Relaxed point defects in AgGeCuZnTe4 (I-4)

Each is one defect in a periodic cell, named by the atoms that it adds and removes. Nearby atoms may have rearranged, and its site needn't be the most stable one. Unless it was free, the lattice is the bulk crystal's, which may come from another functional.

Zn in place of one Te atom (Ag6Cu6Ge6Te23Zn7, charge +1, atomic moments summing to 0.7 μB), loosely relaxed in r2SCAN+rVV10:
48
Lattice="3.0859 -9.2576 -5.9431 3.0859 9.2576 -5.9431 9.2576 -3.0859 5.9431" pbc="T T T"
Ag 6.177 0.027 -11.851
Cu 6.2 -3.063 -8.947
Zn 9.156 -0.058 -8.864
Cu 6.02 3.105 -8.794
Te 4.749 -4.63 -7.567
Te 4.695 1.437 -7.499
Te 7.603 -1.576 -7.444
Ag 3.13 -3.076 -6.012
Ge 5.971 -6.302 -5.913
Ag 9.318 -3.123 -5.933
Ge 6.188 -0.007 -5.892
Ag 3.101 3.074 -5.935
Ge 6.212 6.138 -5.929
Te 7.625 -4.772 -4.484
Te 13.879 -4.704 -4.36
Te 4.642 -1.463 -4.373
Te 10.823 -1.431 -4.372
Te 7.712 1.481 -4.372
Te 4.663 4.713 -4.375
Zn 4.504 -7.635 -4.203
Cu 9.208 -6.147 -3.056
Zn 6.227 -3.103 -3.042
Zn 12.281 -3.138 -2.981
Cu 3.125 0.017 -2.978
Cu 9.262 0.023 -2.973
Zn 6.174 3.079 -2.94
Te 7.795 -7.757 -1.649
Te 4.576 -4.639 -1.623
Te 10.663 -4.647 -1.582
Te 7.809 -1.565 -1.59
Te 4.518 1.594 -1.55
Te 10.764 1.57 -1.592
Te 7.856 4.626 -1.596
Te 10.794 -10.723 -1.545
Te 1.699 -1.505 -1.495
Ge 9.257 -9.252 -0.01
Ag 6.221 -6.187 -0.02
Ge 9.267 -3.074 -0.02
Ag 6.169 -0.002 -0.044
Ge 9.3 3.092 -0.039
Te 10.847 -7.8 1.522
Te 7.734 1.67 1.508
Te 7.749 -4.522 1.561
Te 4.594 -1.586 1.579
Te 10.79 -1.643 1.569
Zn 9.288 0.078 2.911
Zn 9.325 -6.113 2.995
Cu 6.225 -3.02 2.98

Zn in place of one Te atom (Ag6Cu6Ge6Te23Zn7, charge -1, atomic moments summing to 0.7 μB), relaxed in r2SCAN+rVV10:
48
Lattice="3.0859 -9.2576 -5.9431 3.0859 9.2576 -5.9431 9.2576 -3.0859 5.9431" pbc="T T T"
Zn 8.67 -0.085 -9.346
Cu 6.123 -2.961 -8.997
Cu 5.706 3.104 -8.827
Te 4.757 -4.589 -7.604
Te 4.582 1.377 -7.454
Te 7.604 -1.574 -7.45
Ag 9.518 -3.01 -6.073
Ag 3.17 -3.049 -5.993
Ge 6.065 -6.094 -5.864
Ge 6.169 -0.034 -5.903
Ag 3.067 3.09 -5.872
Ag 3.68 -8.999 -5.375
Te 7.92 -4.673 -4.599
Te 13.889 -4.612 -4.508
Te 10.833 -1.376 -4.356
Te 7.654 1.506 -4.377
Te 4.635 4.751 -4.36
Te 4.661 -1.476 -4.306
Zn 4.744 -7.073 -4.011
Zn 6.322 -3.213 -3.164
Cu 9.169 -6.237 -2.998
Zn 12.25 -3.186 -3.043
Cu 9.176 0.019 -2.961
Cu 3.066 -0.038 -2.895
Zn 6.071 3.085 -2.927
Te 4.726 -5.046 -2.049
Te 7.722 -7.935 -1.773
Te 7.918 4.556 -1.664
Te 10.649 -4.682 -1.594
Te 7.747 -1.607 -1.576
Te 10.729 1.532 -1.582
Te 4.471 1.598 -1.485
Te 1.659 -1.558 -1.393
Te 10.942 -10.822 -1.321
Ge 9.241 -9.233 -0.066
Ag 6.275 -6.298 -0.072
Ge 3.274 -3.269 -0.054
Ge 9.264 -3.091 -0.029
Ag 6.098 -0.058 0.028
Ge 9.285 3.045 -0.003
Te 10.728 -7.688 1.488
Te 7.671 -4.496 1.516
Te 10.769 -1.679 1.599
Te 7.729 1.598 1.563
Te 4.527 -1.601 1.684
Zn 9.228 -6.041 3.039
Zn 9.258 0.001 3.007
Cu 6.302 -2.935 3.066

Zn in place of one Te atom (Ag6Cu6Ge6Te23Zn7, charge -3, atomic moments summing to 0.7 μB), relaxed in r2SCAN+rVV10:
48
Lattice="3.0859 -9.2576 -5.9431 3.0859 9.2576 -5.9431 9.2576 -3.0859 5.9431" pbc="T T T"
Zn 8.555 -0.17 -9.38
Cu 5.967 2.618 -9.17
Cu 6.07 -3.045 -8.964
Te 4.728 -4.631 -7.504
Te 7.544 -1.605 -7.452
Te 4.604 1.399 -7.436
Ag 9.65 -2.846 -6.152
Ge 6.214 -6.113 -5.865
Ag 3.1 -3.106 -5.859
Ge 6.137 -0.052 -5.883
Ag 3.076 3.122 -5.868
Ag 3.578 -8.634 -5.159
Te 7.991 -4.503 -4.713
Te 13.885 -4.624 -4.478
Te 7.707 1.468 -4.403
Te 4.666 4.792 -4.384
Te 10.935 -1.347 -4.323
Te 4.656 -1.494 -4.248
Zn 5.215 -7.038 -3.865
Cu 9.103 -6.141 -3.1
Zn 6.325 -3.286 -3.132
Zn 12.249 -3.214 -2.972
Zn 6.13 3.101 -3.019
Cu 3.046 -0.031 -2.855
Cu 9.199 -0.033 -2.944
Te 7.352 -7.74 -2.108
Te 4.671 -5.051 -2.065
Te 7.929 4.542 -1.658
Te 10.717 1.548 -1.572
Te 10.627 -4.74 -1.547
Te 7.733 -1.629 -1.538
Te 4.566 1.607 -1.55
Te 1.548 -1.379 -1.26
Te 10.911 -10.823 -1.238
Ge 9.18 -9.006 -0.141
Ag 6.273 -6.206 -0.064
Ge 3.27 -3.178 -0.145
Ge 9.268 -3.108 0.003
Ge 9.274 3.034 0.041
Ag 6.082 -0.063 0.083
Te 7.724 -4.528 1.569
Te 10.782 -1.658 1.6
Te 7.723 1.587 1.63
Te 10.809 -7.792 1.7
Te 4.498 -1.608 1.729
Zn 9.352 -6.048 3.118
Cu 6.328 -2.955 3.098
Zn 9.244 -0.062 3.103

Zn in place of one Ag atom (Ag5Cu6Ge6Te24Zn7, charge +1), relaxed in r2SCAN+rVV10:
48
Lattice="3.0859 -9.2576 -5.9431 3.0859 9.2576 -5.9431 9.2576 -3.0859 5.9431" pbc="T T T"
Cu 6.162 -3.046 -8.936
Zn 9.236 -0.043 -8.895
Cu 6.158 3.067 -8.935
Te 4.713 -4.636 -7.532
Te 7.606 -1.542 -7.474
Te 4.721 1.522 -7.498
Ge 6.167 -6.176 -5.993
Ag 3.089 -3.088 -5.939
Ag 9.243 -3.129 -5.915
Ge 6.157 -0.002 -5.928
Ge 12.338 -0.024 -5.911
Ag 3.094 3.093 -5.933
Ge 6.172 6.162 -5.904
Te 4.605 -7.667 -4.425
Te 7.649 -4.758 -4.359
Te 13.909 -4.645 -4.425
Te 4.63 -1.451 -4.361
Te 10.796 -1.461 -4.366
Te 7.691 1.464 -4.393
Te 4.639 4.726 -4.353
Cu 9.247 -6.181 -2.983
Zn 6.168 -3.074 -2.968
Zn 12.334 -3.065 -2.95
Cu 3.057 -0.002 -2.954
Cu 9.239 0.016 -2.985
Zn 6.17 3.069 -2.973
Te 7.827 -7.776 -1.585
Te 4.505 -4.591 -1.583
Te 10.708 -4.627 -1.581
Te 7.811 -1.561 -1.573
Te 4.539 1.543 -1.569
Te 10.72 1.552 -1.585
Te 7.8 4.605 -1.575
Te 10.762 -10.823 -1.535
Te 1.581 -1.527 -1.514
Ag 6.173 -6.177 -0.035
Ge 9.269 -3.086 -0.023
Zn 0.006 0.013 -0.008
Ag 6.204 0.014 0.018
Ge 9.285 3.095 -0.046
Te 7.728 -4.529 1.531
Te 10.778 -7.802 1.57
Te 4.623 -1.624 1.577
Te 10.787 -1.643 1.552
Te 7.773 1.671 1.569
Zn 9.233 -6.157 2.945
Zn 9.287 -0.001 2.942
Cu 6.185 -3.094 2.976

Zn in place of one Ge atom (Ag6Cu6Ge5Te24Zn7, charge -2), relaxed in r2SCAN+rVV10:
48
Lattice="3.0859 -9.2576 -5.9431 3.0859 9.2576 -5.9431 9.2576 -3.0859 5.9431" pbc="T T T"
Ag 6.148 0.001 -11.831
Cu 6.209 -3.087 -8.927
Zn 9.235 -0.082 -8.895
Cu 6.12 3.102 -8.938
Te 4.734 -4.651 -7.519
Te 7.615 -1.521 -7.511
Te 4.736 1.513 -7.518
Ag 9.22 -3.08 -5.957
Zn 6.171 -0.012 -5.954
Ge 6.177 -6.19 -5.947
Ag 3.109 -3.056 -5.948
Ge 12.317 0.002 -5.943
Ag 3.132 3.049 -5.947
Ag 9.251 3.059 -5.898
Ge 6.179 6.134 -5.941
Te 7.669 -4.713 -4.366
Te 4.65 -1.44 -4.385
Te 10.776 -1.435 -4.392
Te 7.683 1.425 -4.386
Te 4.675 4.693 -4.366
Te 4.654 -7.611 -4.346
Te 13.842 -4.717 -4.315
Cu 9.241 -6.165 -2.974
Zn 6.092 -3.054 -3.001
Cu 3.072 -0.047 -2.964
Cu 9.261 0.047 -2.962
Zn 6.26 3.052 -3.008
Zn 12.346 3.074 -2.955
Cu 9.246 6.171 -2.977
Zn 12.35 -2.984 -2.947
Te 10.703 -10.781 -1.56
Te 7.79 -7.747 -1.587
Te 4.536 -4.641 -1.565
Te 10.709 -4.587 -1.589
Te 7.821 -1.58 -1.601
Te 4.531 1.568 -1.606
Te 1.612 -1.574 -1.516
Te 10.729 1.557 -1.523
Te 7.806 4.617 -1.541
Ge 9.257 -3.084 -0.006
Ag 6.196 0.01 -0.042
Ge 9.282 3.109 -0.001
Te 10.765 -7.776 1.521
Te 4.632 -1.631 1.525
Te 7.742 -4.54 1.574
Te 10.781 -1.641 1.579
Te 7.735 1.65 1.557
Zn 9.259 0.004 2.97

Zn in place of one Ge atom (Ag6Cu6Ge5Te24Zn7, charge -1, atomic moments summing to 0.8 μB), relaxed in r2SCAN+rVV10:
48
Lattice="3.0859 -9.2576 -5.9431 3.0859 9.2576 -5.9431 9.2576 -3.0859 5.9431" pbc="T T T"
Cu 6.214 -3.096 -8.931
Zn 9.239 -0.069 -8.895
Cu 6.114 3.105 -8.946
Te 4.736 -4.651 -7.521
Te 7.6 -1.51 -7.526
Te 4.758 1.509 -7.527
Ag 3.104 -3.058 -5.966
Ag 9.213 -3.079 -5.972
Ag 3.129 3.045 -5.961
Ge 6.179 -6.189 -5.942
Ag 15.403 -3.085 -5.895
Zn 6.171 -0.018 -5.909
Ge 12.324 0.003 -5.942
Ag 9.256 3.062 -5.921
Ge 6.179 6.144 -5.927
Te 4.649 -7.61 -4.356
Te 7.67 -4.698 -4.369
Te 4.635 -1.452 -4.384
Te 10.771 -1.434 -4.401
Te 7.699 1.44 -4.385
Te 4.677 4.676 -4.369
Te 13.852 -4.718 -4.32
Cu 9.239 -6.159 -2.981
Zn 6.084 -3.059 -2.977
Cu 3.068 -0.05 -2.96
Cu 9.265 0.043 -2.959
Zn 6.263 3.05 -2.978
Zn 12.349 -2.991 -2.94
Zn 12.345 3.079 -2.947
Te 10.703 -10.784 -1.562
Te 7.796 -7.742 -1.59
Te 4.523 -4.641 -1.56
Te 10.704 -4.587 -1.593
Te 7.824 -1.581 -1.604
Te 4.528 1.564 -1.605
Te 1.614 -1.573 -1.515
Te 10.725 1.559 -1.529
Te 7.816 4.622 -1.54
Ag 6.195 0.004 -0.054
Ge 9.257 -3.086 0.002
Ge 9.275 3.1 0.021
Te 10.77 -7.765 1.521
Te 4.638 -1.624 1.533
Te 7.737 -4.543 1.568
Te 10.793 -1.641 1.573
Te 7.725 1.638 1.559
Cu 6.164 -3.088 2.963
Zn 9.259 0.002 2.977

Ge in place of one Te atom (Ag6Cu6Ge7Te23Zn6, charge -2), relaxed in r2SCAN+rVV10:
48
Lattice="3.0859 -9.2576 -5.9431 3.0859 9.2576 -5.9431 9.2576 -3.0859 5.9431" pbc="T T T"
Cu 6.178 -3.062 -8.91
Te 7.666 -1.49 -7.557
Te 4.771 -4.662 -7.489
Te 4.712 1.508 -7.503
Ag 9.274 -3.058 -5.965
Ge 6.193 -0.031 -5.97
Ag 3.107 -3.11 -5.938
Ag 3.108 3.101 -5.921
Ag 3.228 -9.135 -5.81
Ge 5.991 -6.334 -5.791
Te 7.696 -4.736 -4.478
Te 13.9 -4.69 -4.408
Te 4.663 -1.452 -4.365
Te 10.842 -1.435 -4.383
Te 7.681 1.466 -4.387
Te 4.683 4.764 -4.39
Ge 4.559 -7.609 -4.29
Zn 6.058 -9.124 -3.233
Cu 3.079 -6.273 -3.103
Cu 9.194 -6.165 -2.975
Zn 6.192 -3.177 -3.02
Zn 12.347 -3.105 -2.976
Cu 3.105 0.019 -2.957
Cu 9.245 0.007 -2.981
Zn 6.146 3.09 -2.955
Te 4.506 -4.736 -1.695
Te 7.74 -7.792 -1.646
Te 10.7 -4.629 -1.571
Te 7.787 -1.589 -1.586
Te 10.706 1.562 -1.559
Te 7.836 4.599 -1.569
Te 10.76 -10.784 -1.512
Te 1.645 -1.531 -1.522
Te 4.527 1.601 -1.53
Ge 9.263 -9.199 -0.029
Ag 6.186 -6.182 -0.046
Ge 3.202 -3.096 -0.037
Ge 9.269 -3.078 -0.009
Ag 6.157 -0.01 0.005
Ge 9.261 3.08 0.029
Te 7.73 -4.538 1.541
Te 10.763 -7.773 1.611
Te 4.635 -1.628 1.633
Te 10.774 -1.621 1.583
Te 7.718 1.635 1.587
Zn 9.264 -6.128 3.007
Cu 6.224 -3.078 3.001
Zn 9.269 0.038 3.025

Ge in place of one Te atom (Ag6Cu6Ge7Te23Zn6, charge -1, atomic moments summing to 0.6 μB), loosely relaxed in r2SCAN+rVV10:
48
Lattice="3.0859 -9.2576 -5.9431 3.0859 9.2576 -5.9431 9.2576 -3.0859 5.9431" pbc="T T T"
Cu 6.18 -3.051 -8.905
Te 4.777 -4.659 -7.499
Te 7.661 -1.499 -7.526
Te 4.713 1.505 -7.498
Ag 3.114 -3.104 -5.954
Ag 9.281 -3.085 -5.964
Ge 6.189 -0.025 -5.952
Ag 3.104 3.091 -5.918
Ag 3.165 -9.13 -5.833
Ge 6.02 -6.319 -5.822
Te 7.68 -4.752 -4.454
Te 13.878 -4.702 -4.39
Te 4.658 -1.456 -4.367
Te 10.823 -1.439 -4.374
Te 7.676 1.474 -4.382
Te 4.662 4.746 -4.37
Ge 4.591 -7.617 -4.3
Zn 6.064 -9.135 -3.163
Cu 3.054 -6.281 -3.111
Cu 9.21 -6.159 -2.977
Zn 6.194 -3.154 -3.02
Zn 12.339 -3.096 -2.969
Cu 3.107 0.01 -2.961
Cu 9.239 0.016 -2.981
Zn 6.144 3.087 -2.945
Te 4.514 -4.716 -1.693
Te 7.785 -7.788 -1.627
Te 10.705 -4.627 -1.571
Te 7.793 -1.586 -1.588
Te 10.716 1.56 -1.564
Te 7.84 4.605 -1.582
Te 10.756 -10.746 -1.548
Te 1.678 -1.527 -1.489
Te 4.523 1.588 -1.529
Ge 9.255 -9.232 -0.011
Ag 6.19 -6.18 -0.034
Ge 3.161 -3.14 -0.013
Ge 9.274 -3.075 -0.014
Ag 6.171 -0.017 -0.004
Ge 9.266 3.083 0.003
Te 10.76 -7.777 1.58
Te 7.744 -4.53 1.55
Te 4.612 -1.641 1.585
Te 10.777 -1.629 1.586
Te 7.723 1.652 1.566
Zn 9.278 -6.121 3.024
Cu 6.213 -3.059 2.977
Zn 9.284 0.068 2.984

Ge in place of one Ag atom (Ag5Cu6Ge7Te24Zn6, charge +3), relaxed in r2SCAN+rVV10:
48
Lattice="3.0859 -9.2576 -5.9431 3.0859 9.2576 -5.9431 9.2576 -3.0859 5.9431" pbc="T T T"
Cu 6.177 -3.026 -8.953
Cu 6.155 3.062 -8.943
Zn 9.24 -0.089 -8.838
Te 4.704 -4.614 -7.556
Te 4.733 1.534 -7.493
Te 7.59 -1.551 -7.44
Ge 6.206 -6.14 -6.069
Ag 9.233 -3.151 -5.911
Ag 3.089 -3.088 -5.934
Ge 6.142 0.007 -5.914
Ag 3.105 3.09 -5.933
Ge 3.095 9.242 -5.929
Ge 12.296 -0.008 -5.845
Ge 6.215 6.131 -5.849
Te 4.629 -7.637 -4.424
Te 13.864 -4.67 -4.394
Te 4.613 -1.454 -4.357
Te 10.755 -1.474 -4.351
Te 7.701 1.465 -4.411
Te 4.633 4.722 -4.352
Te 7.623 -4.779 -4.349
Cu 9.237 -6.167 -2.979
Zn 6.179 -3.043 -2.978
Cu 9.222 0.023 -2.986
Zn 6.189 3.075 -3.004
Zn 12.244 3.073 -3.029
Zn 12.31 -3.006 -2.908
Cu 3.06 0.006 -2.94
Te 7.844 -7.78 -1.585
Te 4.495 -4.561 -1.611
Te 10.716 -4.638 -1.584
Te 7.81 -1.55 -1.571
Te 4.571 1.539 -1.587
Te 10.721 1.524 -1.58
Te 7.792 4.61 -1.575
Te 10.759 -10.821 -1.53
Te 1.61 -1.553 -1.535
Ag 6.146 -6.175 -0.057
Ge 9.255 3.057 -0.091
Ge 9.281 -3.076 -0.043
Ag 6.223 0.025 0.026
Te 7.723 -4.53 1.491
Te 10.806 -1.653 1.538
Te 10.782 -7.792 1.58
Te 4.656 -1.606 1.601
Te 7.772 1.681 1.598
Zn 9.335 -0.002 2.899
Cu 6.213 -3.111 2.981

Ge in place of one Ag atom (Ag5Cu6Ge7Te24Zn6, charge +1), loosely relaxed in r2SCAN+rVV10:
48
Lattice="3.0859 -9.2576 -5.9431 3.0859 9.2576 -5.9431 9.2576 -3.0859 5.9431" pbc="T T T"
Cu 6.212 -3.084 -8.927
Zn 9.271 -0.043 -8.893
Cu 6.143 3.075 -8.935
Te 4.736 -4.629 -7.518
Te 7.624 -1.529 -7.503
Te 4.724 1.524 -7.502
Ge 6.197 -6.153 -5.979
Ag 3.095 -3.071 -5.945
Ag 9.264 -3.092 -5.938
Ge 6.176 -0.003 -5.943
Ge 12.281 0.058 -5.926
Ag 3.082 3.07 -5.928
Ag 9.251 3.094 -5.91
Ge 6.233 6.089 -5.924
Te 4.663 -7.62 -4.388
Te 7.687 -4.717 -4.373
Te 4.653 -1.444 -4.376
Te 10.796 -1.435 -4.376
Te 7.686 1.453 -4.374
Te 4.652 4.701 -4.374
Te 13.797 -4.76 -4.307
Cu 9.243 -6.166 -2.976
Zn 6.17 -3.079 -2.969
Cu 3.103 0.026 -2.977
Cu 9.238 0.01 -2.974
Zn 6.173 3.069 -2.969
Zn 12.33 3.052 -2.978
Cu 9.245 6.163 -2.97
Zn 12.301 -3.031 -2.931
Te 10.612 -10.645 -1.625
Te 7.763 -7.699 -1.574
Te 4.563 -4.655 -1.591
Te 10.697 -4.609 -1.566
Te 1.755 -1.67 -1.602
Te 7.808 -1.569 -1.566
Te 10.706 1.543 -1.563
Te 4.55 1.553 -1.558
Te 7.798 4.609 -1.573
Ge 9.248 -3.093 0.004
Ag 6.185 -0.014 0.008
Ge 9.233 3.066 -0.033
Te 10.78 -7.803 1.548
Te 7.744 -4.534 1.594
Te 4.612 -1.649 1.557
Te 10.771 -1.646 1.579
Te 7.722 1.648 1.564
Zn 9.299 0.051 2.929
Ge 9.218 -3.119 5.849

Ge in place of one Ag atom (Ag5Cu6Ge7Te24Zn6, charge +2, atomic moments summing to 0.7 μB), relaxed in r2SCAN+rVV10:
48
Lattice="3.0859 -9.2576 -5.9431 3.0859 9.2576 -5.9431 9.2576 -3.0859 5.9431" pbc="T T T"
Cu 6.191 -3.052 -8.934
Zn 9.256 -0.067 -8.872
Cu 6.147 3.071 -8.935
Te 4.717 -4.626 -7.536
Te 7.608 -1.536 -7.465
Te 4.726 1.528 -7.497
Ge 6.204 -6.145 -6.021
Ag 3.095 -3.078 -5.94
Ag 9.251 -3.128 -5.924
Ge 6.157 0.006 -5.925
Ge 12.288 0.022 -5.887
Ag 3.094 3.085 -5.931
Ge 6.223 6.108 -5.887
Te 4.65 -7.619 -4.397
Te 7.659 -4.746 -4.358
Te 13.835 -4.716 -4.354
Te 10.774 -1.454 -4.364
Te 4.634 -1.446 -4.364
Te 7.692 1.464 -4.392
Te 4.641 4.715 -4.361
Cu 9.242 -6.167 -2.978
Zn 6.172 -3.062 -2.972
Cu 3.076 0.011 -2.953
Cu 9.228 0.02 -2.983
Zn 6.175 3.07 -2.983
Zn 12.287 3.061 -3.01
Cu 9.271 6.157 -2.967
Zn 12.305 -3.021 -2.921
Te 10.684 -10.735 -1.576
Te 7.806 -7.745 -1.585
Te 4.531 -4.612 -1.598
Te 10.706 -4.623 -1.575
Te 1.678 -1.617 -1.567
Te 7.808 -1.557 -1.572
Te 4.557 1.544 -1.57
Te 10.713 1.534 -1.574
Te 7.795 4.607 -1.578
Ge 9.245 3.062 -0.065
Ag 6.163 -6.172 -0.015
Ge 9.264 -3.08 -0.024
Ag 6.201 0.005 0.015
Te 7.735 -4.528 1.54
Te 10.783 -7.799 1.561
Te 10.791 -1.651 1.557
Te 4.632 -1.628 1.575
Te 7.746 1.664 1.578
Zn 9.314 0.018 2.911
Ge 9.25 -3.104 5.914

Ge in place of one Cu atom (Ag6Cu5Ge7Te24Zn6, charge +3), relaxed in r2SCAN+rVV10:
48
Lattice="3.0859 -9.2576 -5.9431 3.0859 9.2576 -5.9431 9.2576 -3.0859 5.9431" pbc="T T T"
Cu 6.15 -3.063 -8.92
Ge 6.164 3.06 -8.902
Zn 9.324 -0.049 -8.8
Te 4.697 -4.63 -7.545
Te 7.62 -1.545 -7.507
Te 4.626 1.468 -7.421
Ge 6.208 -6.07 -6.006
Ge 12.326 -0.141 -6.005
Ag 3.152 -3.058 -5.942
Ag 9.269 -3.102 -5.938
Ge 6.281 -0.018 -5.882
Ag 9.271 3.035 -5.918
Ge 6.075 6.195 -5.867
Te 4.695 -7.69 -4.453
Te 7.722 -4.738 -4.36
Te 13.873 -4.721 -4.396
Te 4.641 -1.397 -4.374
Te 10.78 -1.442 -4.361
Te 7.698 1.499 -4.314
Te 4.617 4.706 -4.32
Zn 12.272 -3.158 -3.078
Zn 6.234 -3.029 -3.094
Cu 9.292 -6.183 -2.975
Cu 3.072 0.02 -2.965
Cu 9.23 0.009 -2.956
Cu 9.24 6.153 -2.995
Zn 6.153 3.099 -2.905
Zn 12.283 3.134 -2.891
Te 10.736 -10.805 -1.653
Te 1.64 -1.554 -1.574
Te 7.786 -1.566 -1.562
Te 10.696 1.548 -1.559
Te 7.812 4.615 -1.56
Te 7.863 -7.728 -1.54
Te 4.596 -4.56 -1.508
Te 10.717 -4.633 -1.548
Te 4.504 1.553 -1.539
Ge 9.255 -3.091 -0.025
Ag 6.176 0.011 0.009
Ag 12.313 0.043 0.043
Ge 9.255 3.09 -0.012
Ag 12.295 6.165 -0.042
Te 10.753 -7.773 1.491
Te 7.725 -4.538 1.543
Te 10.783 -1.661 1.547
Te 7.742 1.643 1.546
Te 4.612 -1.63 1.555
Zn 9.28 0.018 2.898

Ge in place of one Zn atom (Ag6Cu6Ge7Te24Zn5, charge +2), relaxed in r2SCAN+rVV10:
48
Lattice="3.0859 -9.2576 -5.9431 3.0859 9.2576 -5.9431 9.2576 -3.0859 5.9431" pbc="T T T"
Cu 6.142 -3.087 -8.88
Te 4.695 -4.668 -7.509
Te 7.622 -1.513 -7.522
Te 4.723 1.526 -7.546
Ge 6.114 -0.03 -5.984
Ag 3.103 3.056 -5.952
Ag 3.083 -9.247 -5.934
Ge 6.153 -6.11 -5.907
Ag 3.088 -3.087 -5.933
Ag 9.23 -3.077 -5.936
Ge 12.335 -0.006 -5.948
Te 4.65 -7.614 -4.387
Te 7.711 -4.712 -4.354
Te 13.87 -4.716 -4.38
Te 4.649 -1.458 -4.368
Te 10.797 -1.443 -4.386
Te 7.726 1.454 -4.42
Te 4.63 4.727 -4.382
Zn 6.167 -9.234 -2.981
Cu 3.076 -6.165 -3.002
Zn 6.182 -3.079 -2.967
Zn 12.317 -3.09 -2.969
Cu 3.082 0.006 -3
Cu 9.265 0.016 -2.957
Ge 6.175 3.065 -2.963
Cu 9.244 -6.173 -2.946
Te 10.67 -10.816 -1.559
Te 7.791 -7.74 -1.558
Te 4.54 -4.623 -1.594
Te 10.71 -4.619 -1.562
Te 7.816 -1.566 -1.567
Te 1.643 -1.549 -1.56
Te 10.746 1.568 -1.577
Te 4.526 1.524 -1.522
Te 7.815 4.614 -1.531
Ag 6.198 -6.129 -0.012
Ge 3.142 -3.067 -0.045
Ge 9.274 -3.085 -0.01
Ag 6.22 -0.021 0.03
Ge 9.295 3.013 0.042
Te 10.77 -7.81 1.555
Te 7.748 -4.519 1.563
Te 4.598 -1.623 1.571
Te 10.774 -1.624 1.565
Te 7.724 1.632 1.608
Zn 9.282 -6.149 2.94
Cu 6.149 -3.094 2.937
Zn 9.234 -0.043 2.986

Zn in place of one Cu atom (Ag12Cu11Ge12Te48Zn13, charge +1), relaxed in r2SCAN+rVV10:
96
Lattice="-9.2576 -9.2576 -5.9431 9.2576 -9.2576 -5.9431 6.1717 -6.1717 11.8861" pbc="T T T"
Te 1.622 -16.932 -10.374
Zn 0.005 -15.44 -8.919
Te 1.501 -13.819 -7.463
Ge 6.171 -12.352 -5.952
Ge 0.044 -18.541 -5.914
Ag 3.11 -15.462 -5.922
Ag -3.106 -15.402 -5.923
Ge -0.041 -12.323 -5.92
Ag 3.079 -9.269 -5.946
Ag -3.089 -9.246 -5.937
Te 4.658 -19.961 -4.377
Te 1.532 -17.066 -4.356
Te -1.527 -13.798 -4.36
Te 4.654 -13.792 -4.377
Te -4.642 -10.901 -4.381
Te 1.519 -10.902 -4.378
Te 7.689 -10.906 -4.382
Te -1.512 -7.621 -4.381
Te 4.637 -7.623 -4.374
Cu 3.097 -18.523 -2.958
Zn 0.01 -15.425 -2.955
Zn 6.178 -15.431 -2.973
Cu 9.254 -12.352 -2.976
Cu -3.088 -12.344 -2.957
Cu 3.087 -12.345 -2.973
Zn -0.004 -9.261 -2.973
Zn 6.138 -9.293 -3.006
Cu -3.073 -6.172 -2.976
Cu 3.072 -6.171 -2.974
Zn -6.136 -9.297 -2.926
Te 1.638 -20.086 -1.562
Te 4.54 -16.946 -1.564
Te -4.533 -13.915 -1.564
Te 1.641 -13.904 -1.561
Te 7.805 -13.91 -1.567
Te -1.633 -10.779 -1.562
Te 4.532 -10.785 -1.558
Te 10.712 -10.801 -1.567
Te -4.521 -7.738 -1.569
Te 1.633 -7.742 -1.573
Te -1.629 -4.609 -1.568
Te 4.523 -4.609 -1.567
Te 7.762 -7.788 -1.516
Ag 6.202 -18.495 -0.016
Ge 3.092 -15.425 0.002
Ge 9.265 -15.423 -0.011
Ag -6.155 -12.349 0.011
Ag 0.005 -12.34 0.003
Ag 6.174 -12.35 0.005
Ge -3.075 -9.256 0.006
Ge 3.084 -9.252 0
Ag 0.008 -6.172 -0.002
Ge 3.079 -3.085 0.007
Te 4.561 -20.108 1.516
Te 1.562 -16.874 1.559
Te 7.735 -16.861 1.559
Te -1.56 -13.984 1.559
Te 4.604 -13.978 1.571
Te 10.778 -13.98 1.559
Te 1.571 -10.705 1.565
Te 7.738 -10.705 1.566
Te -1.56 -7.802 1.562
Te 4.606 -7.81 1.566
Te 1.568 -4.539 1.57
Zn 9.281 -18.477 2.923
Zn 3.051 -18.488 3.006
Cu 0.001 -15.428 2.97
Cu 6.174 -15.416 2.97
Cu 12.342 -15.436 2.952
Zn 9.259 -12.351 2.969
Zn -3.077 -12.349 2.956
Zn 3.09 -12.338 2.973
Cu 6.174 -9.253 2.969
Cu 0.008 -9.248 2.958
Zn 3.092 -6.172 2.975
Te -1.446 -16.999 4.371
Te 4.718 -16.979 4.367
Te 10.897 -16.992 4.374
Te 1.449 -13.862 4.376
Te 7.627 -13.861 4.381
Te 13.801 -13.876 4.354
Te -1.452 -10.813 4.356
Te 4.727 -10.822 4.37
Te 1.454 -7.693 4.374
Te 7.628 -7.693 4.375
Ge 12.327 -12.39 5.915
Ge 0.026 -12.299 5.915
Ge 6.174 -12.338 5.94
Ag 3.099 -9.251 5.931
Ag 9.257 -9.261 5.945
Ge 6.176 -6.175 5.942
Te 1.538 -10.889 7.51
Te 7.689 -10.892 7.506
Te 4.659 -7.625 7.506
Zn 6.175 -9.261 8.913
Ag 6.147 -6.195 11.864
